Relaxed surfaces of PbGd8O13 (R-3m)

Miller indices refer to the conventional cell with roughly a = 3.7 Å, c = 79.4 Å. A slab's termination, or an adsorbate's site, needn't be the most stable one. Unless it was free, the lattice is the bulk crystal's, which may come from another functional.

A (0001) slab (32 Gd, 52 O and 4 Pb atoms), relaxed in r2SCAN:
88
Lattice="6.4478 0 0 0 7.4453 0 0 0 42.0384" pbc="T T F"
Pb 0.278 0.048 7.84
Pb 3.502 5.536 7.84
O 1.552 5.936 9
O 4.775 7.093 9.001
O 0.911 1.559 9.289
O 4.135 4.026 9.289
Gd 5.435 1.86 10.582
Gd 2.211 3.724 10.582
Gd 2.075 0.037 10.727
Gd 5.299 5.547 10.727
O 3.265 1.858 11.196
O 0.04 3.726 11.196
O 3.185 5.624 11.369
O 6.409 7.405 11.369
O 5.393 1.881 12.957
O 2.169 3.702 12.957
O 2.132 0.041 13.076
O 5.356 5.543 13.077
Gd 3.26 1.882 13.624
Gd 0.036 3.702 13.624
Gd 6.416 0.002 13.666
Gd 3.192 5.582 13.667
O 4.314 0.037 15.102
O 1.052 1.909 15.122
O 4.276 3.675 15.122
O 1.09 5.547 15.102
Gd 2.154 0.007 16.575
Gd 5.369 1.869 16.58
Gd 2.145 3.715 16.58
Gd 5.378 5.577 16.575
O 3.218 1.854 17.221
O 6.442 3.73 17.221
O 3.228 5.59 17.19
O 0.004 7.44 17.19
O 5.375 1.858 18.929
O 2.151 3.726 18.929
O 5.37 5.588 18.921
O 2.146 7.441 18.921
Gd 3.223 5.585 19.55
Gd 6.447 7.444 19.55
Gd 3.222 1.86 19.557
Gd 6.446 3.724 19.557
O 4.293 0 21.019
O 1.08 1.861 21.019
O 4.304 3.723 21.019
O 1.069 5.584 21.019
Gd 2.151 0.002 22.481
Gd 5.374 1.862 22.489
Gd 2.15 3.722 22.489
Gd 5.375 5.582 22.482
O 6.446 0.003 23.11
O 3.227 1.865 23.117
O 0.003 3.719 23.117
O 3.222 5.581 23.11
O 2.155 0.007 24.818
O 5.369 1.867 24.848
O 2.145 3.717 24.848
O 5.379 5.577 24.818
Gd 3.219 1.854 25.464
Gd 6.443 3.73 25.464
Gd 3.228 5.592 25.459
Gd 0.004 7.437 25.459
O 1.059 1.824 26.937
O 4.283 3.76 26.937
O 1.097 5.632 26.916
O 4.322 7.398 26.916
Gd 5.405 1.86 28.372
Gd 2.181 3.724 28.372
Gd 5.337 5.605 28.414
Gd 2.113 7.425 28.414
O 3.241 1.82 28.962
O 0.017 3.763 28.962
O 3.205 5.604 29.081
O 6.428 7.425 29.082
O 5.412 1.901 30.669
O 2.188 3.683 30.669
O 2.108 0.004 30.843
O 5.333 5.58 30.842
Gd 3.298 1.824 31.312
Gd 0.074 3.76 31.311
Gd 6.386 0.001 31.456
Gd 3.162 5.583 31.456
O 4.462 0.302 32.749
O 1.238 5.281 32.749
O 0.598 2.213 33.038
O 3.821 3.37 33.038
Pb 5.095 1.814 34.198
Pb 1.871 3.77 34.199

A (01-18) slab (32 Gd, 52 O and 4 Pb atoms), relaxed in r2SCAN with the first 44 atoms held:
88
Lattice="3.7227 0 0 0 28.0103 0 0 0 29.8983" pbc="T T F"
O 0 20.616 12.012
Gd 1.861 10.614 12.174
O 1.861 24.577 12.16
O 0 0.523 12.307
Gd 0 7.45 12.283
Gd 0 22.851 12.733
Gd 1.861 19.688 12.842
O 1.861 5.751 12.864
O 0 9.684 13.003
O 1.861 14.003 13.267
Pb 0 3.958 13.415
O 0 17.963 13.415
O 1.861 21.923 13.563
O 0 26.242 13.827
O 1.861 2.165 13.966
Gd 1.861 16.238 13.988
Gd 0 13.075 14.097
Gd 0 0.466 14.547
O 0 7.393 14.523
O 1.861 11.35 14.67
Gd 1.861 25.312 14.656
O 0 15.31 14.818
O 1.861 19.627 15.081
Gd 0 9.625 15.242
O 0 23.587 15.229
Gd 1.861 6.46 15.351
O 1.861 27.544 15.375
Gd 1.861 21.862 15.801
O 0 4.761 15.932
Gd 0 18.699 15.911
O 1.861 8.695 16.072
O 0 13.014 16.335
Pb 1.861 2.969 16.483
O 1.861 16.974 16.483
O 0 20.934 16.631
O 1.861 25.253 16.895
O 0 1.176 17.034
Gd 0 15.248 17.056
Gd 1.861 12.085 17.165
O 1.861 6.404 17.591
Gd 1.861 27.487 17.615
O 0 10.36 17.738
Gd 0 24.323 17.724
O 1.861 14.32 17.886
O 0 0.06 7.607
O 1.861 3.63 7.975
Gd 0 2.223 8.253
Gd 1.861 27.211 8.508
O 1.861 21.648 8.956
O 0 25.393 9.245
O 1.861 1.296 9.255
Gd 1.861 23.786 9.696
Pb 1.861 4.657 9.849
Gd 0 20.719 9.793
O 0 15.076 10.216
O 0 3.234 10.529
O 1.861 18.853 10.485
O 0 22.881 10.535
O 1.861 27.174 10.771
Gd 1.861 14.139 11.043
Gd 0 17.224 10.965
Gd 1.861 1.355 11.44
O 1.861 8.429 11.443
Gd 0 26.239 11.581
O 0 12.259 11.725
O 1.861 16.302 11.791
O 0 18.635 18.107
O 1.861 22.678 18.174
Gd 1.861 8.698 18.317
Gd 0 5.571 18.458
O 0 26.508 18.455
Gd 1.861 17.713 18.933
Gd 0 20.797 18.855
O 0 7.763 19.127
O 1.861 3.693 19.369
O 1.861 12.056 19.363
O 0 16.084 19.413
O 1.861 19.861 19.682
Pb 0 2.27 20.05
Gd 1.861 14.218 20.106
Gd 0 11.151 20.202
O 0 5.63 20.643
O 1.861 9.544 20.653
O 0 13.289 20.942
Gd 0 7.726 21.39
Gd 1.861 4.703 21.646
O 0 3.297 21.923
O 1.861 6.866 22.292

A (01-15) slab (64 Gd, 104 O and 8 Pb atoms), relaxed in r2SCAN with the first 82 atoms held:
176
Lattice="7.4453 0 0 -1.8613 27.1945 0 0 0 29.6822" pbc="T T F"
O 1.861 6.142 11.981
O 5.584 6.142 11.981
Gd 1.861 17.536 12.085
Gd 5.584 17.536 12.085
O 0 1.821 12.206
O 3.723 1.821 12.206
Gd 1.861 8.444 12.445
Gd 5.584 8.444 12.445
O 1.861 19.834 12.548
O 5.584 19.834 12.548
O 0 25.091 12.511
O 3.723 25.091 12.511
O 0 15.887 12.848
O 3.723 15.887 12.848
Gd 0 5.314 12.91
Gd 3.723 5.314 12.91
O 1.861 11.935 13.148
O 5.584 11.935 13.148
Pb 1.861 23.373 13.261
Pb 5.584 23.373 13.261
O 0 7.616 13.374
O 3.723 7.616 13.374
Gd 1.861 14.237 13.612
Gd 5.584 14.237 13.612
O 1.861 3.664 13.674
O 5.584 3.664 13.674
O 0 21.654 14.011
O 3.723 21.654 14.011
O 1.861 26.911 13.974
O 5.584 26.911 13.974
Gd 0 11.106 14.077
Gd 3.723 11.106 14.077
O 1.861 17.729 14.316
O 5.584 17.729 14.316
Gd 0 2.015 14.437
Gd 3.723 2.015 14.437
O 0 13.408 14.541
O 3.723 13.408 14.541
O 1.861 9.457 14.841
O 5.584 9.457 14.841
Gd 1.861 20.031 14.78
Gd 5.584 20.031 14.78
Gd 0 26.077 14.902
Gd 3.723 26.077 14.902
O 0 5.505 15.141
O 3.723 5.505 15.141
Gd 0 16.899 15.245
Gd 3.723 16.899 15.245
O 1.861 1.184 15.366
O 5.584 1.184 15.366
Gd 0 7.807 15.605
Gd 3.723 7.807 15.605
O 0 19.197 15.708
O 3.723 19.197 15.708
O 1.861 24.454 15.671
O 5.584 24.454 15.671
O 1.861 15.25 16.009
O 5.584 15.25 16.009
Gd 1.861 4.677 16.07
Gd 5.584 4.677 16.07
O 0 11.298 16.308
O 3.723 11.298 16.308
Pb 0 22.736 16.421
Pb 3.723 22.736 16.421
O 1.861 6.979 16.534
O 5.584 6.979 16.534
O 0 3.027 16.834
O 3.723 3.027 16.834
Gd 0 13.6 16.772
Gd 3.723 13.6 16.772
O 0 26.274 17.134
O 3.723 26.274 17.134
Gd 1.861 10.469 17.238
Gd 5.584 10.469 17.238
O 1.861 21.017 17.171
O 5.584 21.017 17.171
O 0 17.092 17.476
O 3.723 17.092 17.476
Gd 1.861 1.378 17.598
Gd 5.584 1.378 17.598
O 1.861 12.771 17.702
O 5.584 12.771 17.702
O -1.113 18.967 7.897
O 2.612 18.969 7.897
O 0.789 22.51 7.879
O 4.512 22.51 7.879
Gd -1.093 21.192 8.315
Gd 2.63 21.193 8.315
O 0.016 6.751 8.834
O 3.698 6.753 8.831
O 1.852 10.312 8.945
Gd 0.744 18.236 8.883
Gd 4.465 18.235 8.885
Gd 0.165 8.965 9.396
Gd 3.546 8.968 9.394
O 0.832 20.365 9.526
O 4.556 20.364 9.527
Pb 0.821 23.757 9.636
Pb 4.544 23.757 9.636
Gd 5.579 6.042 9.736
Gd 1.859 5.84 9.773
O -0.092 12.71 9.94
O 3.752 12.717 9.94
O 1.759 16.382 9.879
O 5.479 16.381 9.896
O 5.578 8.359 10.151
O 1.858 8.024 10.297
O -0.976 22.473 10.383
O 2.747 22.473 10.383
Gd -0.032 14.897 10.497
Gd 3.675 14.899 10.497
O 0.034 4.196 10.658
O 3.69 4.198 10.656
Gd 1.833 11.813 10.736
O 1.859 0.416 10.775
O 5.581 0.436 10.771
Gd 5.552 11.912 10.911
O -0.014 18.355 11.096
O 3.707 18.356 11.097
Gd 1.86 2.627 11.299
Gd 5.583 2.645 11.288
O 1.821 14.066 11.417
O 5.546 14.075 11.452
O 0.039 9.995 11.593
O 3.687 10.001 11.591
Gd 0.008 20.565 11.581
Gd 3.73 20.566 11.582
Gd 1.861 26.781 11.725
Gd 5.58 26.781 11.725
Gd 0.004 19.327 17.958
Gd 3.723 19.327 17.958
O -0.039 8.918 18.09
O 3.758 8.912 18.091
Gd 1.854 25.542 18.1
Gd 5.576 25.543 18.101
O 1.899 4.839 18.23
O 5.624 4.848 18.265
Gd 1.862 16.269 18.395
Gd 5.585 16.286 18.383
O 0.014 0.559 18.586
O 3.739 0.558 18.586
Gd 1.893 7.001 18.771
Gd 5.612 7.1 18.946
O 1.864 18.478 18.911
O 5.587 18.497 18.908
O -0.034 14.718 19.024
O 3.756 14.716 19.026
Gd 0.032 4.016 19.186
Gd 3.77 4.014 19.186
O -0.885 23.635 19.3
O 2.837 23.635 19.299
O 5.587 10.89 19.385
O 1.867 10.555 19.531
O 0.092 6.204 19.742
O 3.693 6.196 19.742
O 1.967 2.532 19.787
O 5.687 2.532 19.803
Gd 1.866 12.872 19.946
Gd 5.586 13.074 19.909
Pb 1.04 22.351 20.047
Pb 4.763 22.351 20.047
O 1.028 25.744 20.155
O 4.752 25.743 20.156
Gd -0.165 9.948 20.286
Gd 3.899 9.946 20.288
O 5.593 8.602 20.737
Gd 2.98 0.679 20.797
Gd 6.702 0.677 20.8
O -0.016 12.163 20.848
O 3.747 12.16 20.851
Gd -0.769 24.916 21.367
Gd 2.954 24.915 21.367
O 1.072 23.598 21.803
O 4.795 23.598 21.803
O -0.749 27.141 21.785
O 2.972 27.139 21.786

A (11-26) slab (48 Gd, 78 O and 6 Pb atoms), relaxed in r2SCAN with the first 49 atoms held:
132
Lattice="6.4478 0 0 2.1493 26.917 0 0 0 26.2379" pbc="T T F"
O 4.299 11.657 11.174
Pb 5.373 25.115 11.174
Gd 2.149 13.109 11.377
O 3.224 26.637 11.387
O 6.448 13.731 11.464
Gd 5.373 1.145 11.586
O 3.224 1.773 11.673
O 2.149 15.434 11.702
Gd 6.448 16.057 11.789
O 5.373 3.47 11.91
Gd 3.224 4.095 11.998
O 4.299 17.509 11.991
O 1.075 5.547 12.2
Gd 2.149 18.961 12.194
O 6.448 19.585 12.281
Gd 5.373 6.999 12.403
O 3.224 7.621 12.49
O 2.149 21.283 12.518
Gd 6.448 21.91 12.606
O 5.373 9.324 12.728
Gd 3.224 9.947 12.815
O 4.299 23.336 12.805
O 1.075 11.399 13.018
Pb 2.149 24.858 13.018
Gd 5.373 12.851 13.22
O 6.448 26.38 13.23
O 3.224 13.474 13.307
Gd 2.149 0.888 13.429
O 6.448 1.515 13.517
O 5.373 15.177 13.545
Gd 3.224 15.799 13.632
O 2.149 3.213 13.754
Gd 6.448 3.837 13.841
O 7.522 17.252 13.835
O 4.299 5.289 14.044
Gd 5.373 18.704 14.038
O 3.224 19.328 14.125
Gd 2.149 6.741 14.247
O 6.448 7.364 14.333
O 5.373 21.025 14.362
Gd 3.224 21.653 14.449
O 2.149 9.067 14.571
O 7.522 23.078 14.648
Gd 6.448 9.69 14.658
O 4.299 11.142 14.861
Pb 5.373 24.6 14.861
Gd 2.149 12.594 15.064
O 3.224 26.122 15.074
O 6.448 13.216 15.151
O 6.13 14.26 7.7
Gd 1.747 13.73 7.799
O 3.185 2.395 7.856
O 1.883 15.872 7.953
O 0.763 0.31 8.053
Gd 5.385 1.744 8.1
O 5.303 4.04 8.211
Gd 3.201 4.507 8.3
Gd 6.203 16.556 8.284
Gd 2.129 19.658 8.531
O 4.305 17.853 8.631
O 6.48 20.108 8.591
O 3.297 8.184 8.687
O 2.161 21.8 8.697
O 0.975 6.136 8.873
Gd 5.487 7.501 8.887
O 5.397 9.879 9.008
Gd 3.288 10.285 9.164
Gd 6.413 22.389 9.157
Pb 2.169 25.611 9.209
O 1.118 12.145 9.34
O 3.203 13.9 9.432
O 4.506 0.21 9.541
O 4.576 23.776 9.528
Gd 2.203 1.407 9.602
Gd 5.379 13.323 9.612
Gd 3.116 16.309 9.813
O 6.521 2.162 9.894
O 5.299 15.569 9.932
O 2.251 3.761 10.025
Gd 6.472 4.405 10.134
O 7.38 17.652 10.05
O 4.376 5.951 10.264
Gd 5.325 19.191 10.321
O 3.106 19.847 10.392
Gd 2.19 7.245 10.47
O 6.472 7.989 10.697
O 5.304 21.418 10.725
Gd 3.183 22.244 10.659
O 2.184 9.614 10.828
Gd 6.436 10.228 10.975
O 7.409 23.346 10.982
Gd 5.35 0.658 15.231
O 3.163 1.179 15.424
O 2.167 14.922 15.352
O 5.303 2.863 15.507
Gd 6.402 15.476 15.534
O 4.333 17.046 15.692
Gd 3.125 3.576 15.83
O 0.956 4.865 15.911
Gd 2.172 18.336 15.914
O 6.457 19.06 15.939
Gd 5.373 6.444 16.143
O 3.135 7.105 16.211
O 5.338 8.7 16.342
O 2.19 20.688 16.295
Gd 6.438 21.283 16.339
Gd 3.242 9.506 16.637
O 0.997 10.709 16.551
Pb 2.133 24.132 16.649
O 4.138 22.645 16.753
Gd 5.208 12.391 16.915
Gd 1.93 0.448 17.043
O 3.078 13.045 17.036
O 6.249 0.963 17.226
O 7.458 16.774 17.169
O 5.482 25.491 17.204
O 5.192 14.774 17.321
Gd 3.07 15.181 17.272
Gd 6.291 3.314 17.354
O 4.375 4.719 17.38
O 1.977 2.627 17.526
Gd 5.479 18.027 17.535
O 3.304 18.63 17.906
O 7.215 22.86 17.868
Gd 2.232 6.438 17.997
O 6.595 6.872 18.006
Gd 6.532 9.248 18.07
O 4.83 10.667 18.127
O 5.428 20.293 18.098
Gd 3.352 20.762 18.114
O 2.288 8.543 18.403
Pb 5.337 23.799 18.499

A (11-20) slab (48 Gd, 78 O and 6 Pb atoms), relaxed in r2SCAN with the first 44 atoms held:
132
Lattice="6.4478 0 0 2.1493 26.6584 0 0 0 24.6866" pbc="T T F"
Pb 0 0 11.413
O 4.299 1.537 11.413
Gd 2.149 2.976 11.413
O 6.448 3.609 11.413
O 2.149 5.323 11.413
Gd 6.448 5.954 11.413
O 4.299 7.42 11.413
Gd 2.149 8.886 11.413
O 6.448 9.515 11.413
O 2.149 11.234 11.413
Gd 6.448 11.863 11.413
O 4.299 13.329 11.413
Gd 2.149 14.795 11.413
O 6.448 15.424 11.413
O 2.149 17.144 11.413
Gd 6.448 17.772 11.413
O 4.299 19.239 11.413
Gd 2.149 20.704 11.413
O 6.448 21.335 11.413
O 2.149 23.049 11.413
Gd 6.448 23.682 11.413
O 4.299 25.121 11.413
Pb 3.224 0 13.274
O 1.075 1.537 13.274
Gd 5.373 2.976 13.274
O 3.224 3.609 13.274
O 5.373 5.323 13.274
Gd 3.224 5.954 13.274
O 1.075 7.42 13.274
Gd 5.373 8.886 13.274
O 3.224 9.515 13.274
O 5.373 11.234 13.274
Gd 3.224 11.863 13.274
O 1.075 13.329 13.274
Gd 5.373 14.795 13.274
O 3.224 15.424 13.274
O 5.373 17.144 13.274
Gd 3.224 17.772 13.274
O 7.522 19.239 13.274
Gd 5.373 20.704 13.274
O 3.224 21.335 13.274
O 5.373 23.049 13.274
Gd 3.224 23.682 13.274
O 7.522 25.121 13.274
O 6.666 21.259 7.545
O 2.401 22.847 7.529
O 6.301 3.689 7.56
O 2.002 5.342 7.621
O 6.486 9.502 7.573
O 2.136 11.155 7.606
O 6.503 15.46 7.56
O 2.15 17.158 7.633
Gd 6.762 23.432 7.617
Pb 2.579 26.552 7.625
Gd 6.322 5.863 7.745
Gd 6.485 11.693 7.721
Gd 6.472 17.66 7.742
Gd 2.045 3.063 7.795
Gd 2.209 8.895 7.821
Gd 2.234 14.871 7.816
Gd 2.39 20.639 7.823
O 3.852 1.619 7.96
O 4.232 7.448 8.033
O 4.174 13.422 8.032
O 4.339 19.274 8.037
O 4.336 25.3 8.022
O 7.867 25.087 8.95
O 0.894 1.509 9.288
Pb 5.7 26.573 9.321
Gd 5.285 2.934 9.411
O 1.12 13.358 9.383
Gd 5.405 14.761 9.431
Gd 5.498 20.685 9.427
O 5.603 23.068 9.404
O 3.117 3.686 9.542
Gd 3.172 5.982 9.47
O 1.083 7.47 9.46
Gd 5.387 8.85 9.467
O 5.443 11.213 9.501
Gd 3.229 11.896 9.464
O 5.462 17.106 9.517
Gd 3.265 17.803 9.521
O 7.614 19.274 9.476
Gd 3.353 23.693 9.452
O 5.372 5.284 9.557
O 3.215 9.57 9.561
O 3.229 15.507 9.578
O 3.324 21.388 9.603
O 2.05 5.271 15.083
O 2.144 11.152 15.109
O 2.158 17.088 15.125
O 6.449 21.375 15.129
O 2.256 22.972 15.144
Gd 2.02 2.965 15.234
O 4.207 7.384 15.211
Gd 2.108 8.856 15.166
O 6.359 9.552 15.169
Gd 2.144 14.762 15.223
O 6.378 15.446 15.186
Gd 6.434 17.809 15.22
O 4.29 19.188 15.227
Gd 2.201 20.676 15.217
O 6.218 3.59 15.283
Gd 6.323 5.973 15.259
Gd 6.416 11.898 15.256
O 4.253 13.301 15.303
Gd 6.536 23.724 15.276
Pb 6.121 0.085 15.365
O 4.48 25.149 15.399
O 3.954 1.571 15.737
O 1.035 7.384 16.649
O 1.037 1.358 16.665
O 1.199 13.237 16.655
O 7.589 19.211 16.654
O 7.969 25.039 16.726
Gd 2.984 6.019 16.864
Gd 5.349 8.998 16.945
Gd 3.139 11.787 16.871
Gd 3.164 17.764 16.866
Gd 5.499 20.796 16.941
Gd 3.329 23.595 16.891
Gd 5.336 14.965 16.966
Pb 2.794 0.106 17.062
Gd 5.059 3.227 17.07
O 5.155 5.399 17.142
O 3.223 9.5 17.054
O 5.318 11.198 17.127
O 3.237 15.503 17.081
O 5.335 17.156 17.114
O 3.372 21.317 17.066
O 5.52 22.97 17.127
O 2.972 3.811 17.157
